Relaxed crystal structures

LaAs2 (P21/c), relaxed in HSE06:
{"group": "P2_1/c", "cell": {"a": 4.229, "b": 6.956, "c": 10.687, "beta": 106.6}, "sites": [["La", "4e", 0.0879, 0.185, 0.3604], ["As", "4e", 0.2828, 0.6214, 0.451], ["As", "4e", 0.4653, 0.1513, 0.6697]]}

Sr2Sn (Pnma), relaxed in HSE06:
{"group": "Pnma", "cell": {"a": 8.463, "b": 5.386, "c": 10.118}, "sites": [["Sr", "4c", 0.0206, 0.25, 0.1796], ["Sr", "4c", 0.1549, 0.25, 0.5736], ["Sn", "4c", 0.2519, 0.25, 0.8934]]}

Rb2As3 (Fmmm), relaxed in HSE06:
{"group": "Fmmm", "cell": {"a": 9.285, "b": 10.202, "c": 15.423}, "sites": [["Rb", "8f", 0.25, 0.25, 0.25], ["Rb", "8h", 0, 0.2364, 0], ["As", "8i", 0, 0, 0.3448], ["As", "16n", 0.222, 0, 0.4228]]}

Mg2Ge (Fm-3m), relaxed in HSE06:
{"group": "Fm-3m", "cell": {"a": 6.379}, "sites": [["Mg", "8c", 0.25, 0.25, 0.25], ["Ge", "4a", 0, 0, 0]]}
